Relaxed structures: P-3m1 Rb2PtC2(10-10) on R-3c Al2O3(11-23)

3 cells of Rb2PtC2(10-10) on 2 of Al2O3(11-23), with [0001] along [01-1-1]; the film is strained by +0.9% and −3.5% in the plane and +1.6% along its normal. The learned potential PET-MAD placed the film on the substrate, for up to three pairs of terminations. DFT then relaxed up to 6 Å on each side of the interface, with the rest of the substrate held and the rest of the film rigid, and the same atoms of each slab alone.

The interface (64 Al, 30 C, 96 O, 15 Pt and 30 Rb atoms), relaxed in r2SCAN+rVV10:
235
Lattice="5.1145 0 0 -0.7048 15.8492 0 0 0 53.76" pbc="T T F"
Al 4.416 0.338 7.402
O 2.74 0.616 7.411
Al 1.506 8.262 7.402
O -0.17 8.541 7.411
O 3.431 3.357 7.571
O 4.097 5.739 7.596
O 0.522 11.281 7.571
O 1.187 13.664 7.596
O 1.076 3.881 7.682
O 3.28 11.805 7.682
Al 2.481 4.957 7.756
O 1.599 6.601 7.828
Al -0.429 12.882 7.756
O 3.804 14.526 7.828
O 0.41 1.463 7.909
Al 2.046 2.3 7.896
O 2.614 9.388 7.909
Al 4.251 10.224 7.896
Al 4.71 4.222 8.587
Al 4.776 6.993 8.609
Al 1.8 12.147 8.587
Al 1.866 14.917 8.609
O 2.776 4.918 9.58
O -0.134 12.842 9.58
O 2.009 2.165 9.738
O 3.492 7.645 9.718
O 4.213 10.089 9.738
O 0.582 15.57 9.718
O 3.901 0.231 9.842
Al 0.255 1.388 9.769
O 0.991 8.155 9.842
Al 2.459 9.313 9.769
O 0.283 5.72 9.884
O 2.488 13.644 9.884
Al 2.025 6.515 9.962
Al 4.23 14.44 9.962
O 4.568 3.009 10.056
O 1.658 10.933 10.056
Al 2.791 3.528 10.725
Al -0.119 11.452 10.725
Al 2.469 0.737 10.954
Al 4.674 8.662 10.954
O 0.639 1.24 11.618
O 2.844 9.165 11.618
O 1.324 4.016 11.776
Al 0.209 5.634 11.777
O 1.999 6.443 11.776
O 3.529 11.941 11.776
Al 2.414 13.559 11.777
O 4.204 14.368 11.776
O 3.206 2.07 12.01
Al -0.119 2.879 12.009
O 3.881 4.497 12.01
O 0.296 9.994 12.01
Al 2.086 10.804 12.009
O 0.971 12.421 12.01
O 4.556 7.27 12.179
O 1.647 15.195 12.179
Al 2.766 7.768 12.817
Al -0.143 15.693 12.817
Al 2.439 5.013 13.05
Al -0.471 12.938 13.05
O 0.649 5.512 13.688
O 2.853 13.436 13.688
O 4.233 0.361 13.857
Al 3.119 1.978 13.857
O 4.909 2.788 13.857
O 1.324 8.285 13.857
Al 0.209 9.903 13.857
O 1.999 10.712 13.857
O 1.676 0.841 14.091
O 3.206 6.339 14.091
Al -0.119 7.148 14.09
O 3.881 8.766 14.091
O 0.296 14.263 14.091
Al 2.086 15.073 14.09
O 2.352 3.615 14.26
O 4.556 11.539 14.26
Al 0.561 4.113 14.898
Al 2.766 12.037 14.898
Al 0.234 1.358 15.13
Al 2.439 9.283 15.13
O 3.558 1.856 15.768
O 0.649 9.781 15.768
O 4.233 4.63 15.937
Al 3.119 6.247 15.938
O -0.206 7.057 15.937
O 1.324 12.554 15.937
Al 0.209 14.172 15.938
O 1.999 14.981 15.937
O 1.001 2.683 16.171
Al 2.791 3.493 16.171
O 1.676 5.11 16.171
O 3.206 10.608 16.171
Al -0.119 11.417 16.171
O 3.881 13.035 16.171
O 2.351 7.884 16.34
O -0.558 15.808 16.34
Al 3.471 0.457 16.978
Al 0.561 8.382 16.978
Al 0.234 5.627 17.211
Al 2.439 13.552 17.211
O 3.558 6.125 17.849
O 0.649 14.05 17.849
O 2.029 0.974 18.018
Al 0.914 2.592 18.019
O 2.704 3.401 18.018
O 4.234 8.899 18.018
Al 3.119 10.516 18.019
O -0.206 11.326 18.018
O 1.017 6.942 18.23
O 1.679 9.383 18.243
O 3.223 14.867 18.221
O 4.594 1.447 18.263
Al 2.803 7.771 18.27
Al -0.106 15.697 18.287
O 0.159 4.223 18.426
O 2.363 12.16 18.426
Al 3.478 4.726 19.064
Al 0.551 12.654 19.078
Al 3.135 1.948 19.312
Al 0.222 9.882 19.28
O 1.371 2.454 20.006
Al 0.957 6.837 20.044
O 3.555 10.388 19.965
Al 3.127 14.754 20.005
O 2.035 5.244 20.126
O 2.702 7.676 20.126
O 4.216 13.188 20.159
O -0.241 15.58 20.184
O 3.931 3.283 20.315
O 4.614 5.721 20.325
O 0.992 11.211 20.304
Al 2.774 12.018 20.331
O 1.687 13.657 20.332
Al 0.592 4.099 20.363
O 0.179 8.46 20.404
O 3.117 0.509 20.455
Al 3.413 9.07 21.288
Al 1.233 1.14 21.362
Al 3.232 6.268 21.424
Al 0.296 14.189 21.459
Al 3.838 3.191 22.128
O 1.404 6.777 22.123
Al 0.963 11.068 22.142
O 2.608 11.914 22.145
O 0.374 4.087 22.244
Al 0.513 8.378 22.184
Al 3.486 0.415 22.274
O 4.881 1.55 22.321
O 1.944 9.449 22.271
O 4.003 7.571 22.375
O 1.107 15.498 22.388
O 2.524 2.009 22.48
O -0.423 9.941 22.478
O 3.625 14.593 22.474
O 3.01 4.79 22.6
O 0.211 12.694 22.611
Al 1.369 5.278 23.062
Al 3.654 12.864 23.105
Rb 3.112 8.805 24.545
Rb 1.053 2.526 24.576
Rb 0.936 14.581 24.796
Pt 1.153 5.914 25.529
C 4.341 5.951 25.617
Pt 3.346 11.882 25.565
C 3.078 5.906 25.653
C 0.154 11.761 25.662
C 1.417 11.756 25.682
C 0.361 0.807 26.81
C 1.619 0.811 26.808
Pt 3.547 0.79 26.751
Rb 0.024 8.924 27.364
Rb 4.738 3.599 27.663
Rb -0.522 14.015 27.836
Rb 2.177 6.174 29.176
Rb 1.929 11.622 29.211
Rb 2.141 1.001 29.587
C 0.509 3.649 30.844
Pt 3.698 3.648 30.849
C 0.274 8.932 30.844
Pt 3.463 8.931 30.849
C 0.039 14.215 30.844
Pt 3.228 14.214 30.849
C 1.772 3.647 30.853
C 1.537 8.93 30.853
C 1.302 14.213 30.853
Rb 0.166 1.01 32.433
Rb -0.069 6.293 32.433
Rb -0.304 11.576 32.433
Rb 2.227 3.644 33.974
Rb 1.992 8.927 33.974
Rb 1.757 14.21 33.974
C 0.626 1.007 35.553
C 1.889 1.005 35.562
Pt 3.815 1.007 35.558
C 0.391 6.29 35.553
C 1.654 6.288 35.562
Pt 3.58 6.29 35.558
C 0.156 11.573 35.553
C 1.419 11.571 35.562
Pt 3.345 11.573 35.558
Rb 0.048 3.651 37.142
Rb -0.187 8.934 37.142
Rb -0.422 14.217 37.142
Rb 2.345 1.002 38.683
Rb 2.11 6.285 38.683
Rb 1.875 11.568 38.683
C 0.509 3.649 40.262
C 1.772 3.647 40.271
Pt 3.698 3.648 40.267
C 0.274 8.932 40.262
C 1.537 8.93 40.271
Pt 3.463 8.931 40.267
C 0.039 14.215 40.262
C 1.302 14.213 40.271
Pt 3.228 14.214 40.267
Rb 0.166 1.031 41.835
Rb -0.069 6.314 41.835
Rb -0.303 11.597 41.835
Rb 2.296 3.704 43.31
Rb 2.061 8.987 43.31
Rb 1.827 14.27 43.31
C 0.493 1.086 44.886
C 1.752 1.082 44.912
Pt 3.678 1.083 44.933
C 0.258 6.369 44.886
C 1.517 6.365 44.912
Pt 3.443 6.367 44.933
C 1.282 11.648 44.912
Pt 3.208 11.65 44.933
C 0.023 11.652 44.886
Rb 0.325 3.743 46.371
Rb 0.09 9.026 46.371
Rb -0.145 14.309 46.371

The strained slab of P-3m1 Rb2PtC2(10-10) alone (30 C, 15 Pt and 30 Rb atoms), relaxed in r2SCAN+rVV10:
75
Lattice="5.1145 0 0 -0.7048 15.8492 0 0 0 35.84" pbc="T T F"
Rb 2.08 3.556 7.067
Rb 1.845 8.839 7.066
Rb 1.611 14.122 7.068
C 0.821 0.93 8.498
C 2.085 0.924 8.528
Pt 4.01 0.927 8.496
C 0.585 6.213 8.497
C 1.848 6.208 8.527
Pt 3.773 6.21 8.494
C 0.353 11.496 8.497
C 1.617 11.49 8.528
Pt 3.542 11.493 8.495
Rb 0.053 3.594 10.138
Rb -0.178 8.876 10.138
Rb -0.414 14.159 10.139
Rb 2.402 0.98 11.621
Rb 2.171 6.263 11.621
Rb 1.937 11.546 11.621
C 0.577 3.641 13.209
C 1.84 3.639 13.217
Pt 3.766 3.641 13.213
C 0.342 8.925 13.209
C 1.605 8.922 13.217
Pt 3.531 8.924 13.213
C 0.107 14.208 13.209
C 1.37 14.206 13.217
Pt 3.296 14.207 13.213
Rb 0.233 1.002 14.797
Rb -0.001 6.285 14.797
Rb -0.236 11.568 14.797
Rb 2.295 3.636 16.338
Rb 2.06 8.919 16.338
Rb 1.825 14.203 16.338
C 0.694 1 17.918
C 1.957 0.998 17.926
Pt 3.883 0.999 17.922
C 0.459 6.283 17.918
C 1.722 6.281 17.926
Pt 3.648 6.282 17.922
C 0.224 11.566 17.918
C 1.487 11.564 17.926
Pt 3.413 11.566 17.922
Rb 0.116 3.644 19.506
Rb -0.119 8.927 19.506
Rb -0.354 14.21 19.506
Rb 2.413 0.995 21.047
Rb 2.178 6.278 21.047
Rb 1.943 11.561 21.047
C 0.577 3.641 22.626
C 1.84 3.639 22.635
Pt 3.766 3.641 22.631
C 0.342 8.925 22.626
C 1.605 8.922 22.635
Pt 3.531 8.924 22.631
C 0.107 14.208 22.626
C 1.37 14.206 22.635
Pt 3.296 14.207 22.631
Rb 0.234 1.023 24.199
Rb -0.001 6.306 24.199
Rb -0.236 11.589 24.199
Rb 2.364 3.696 25.675
Rb 2.129 8.979 25.675
Rb 1.894 14.262 25.675
C 0.561 1.079 27.251
C 1.82 1.074 27.276
Pt 3.746 1.076 27.297
C 0.326 6.362 27.251
C 1.585 6.357 27.276
Pt 3.511 6.359 27.297
C 0.091 11.645 27.251
C 1.35 11.64 27.276
Pt 3.276 11.642 27.297
Rb 0.393 3.736 28.735
Rb 0.158 9.019 28.735
Rb -0.077 14.302 28.735
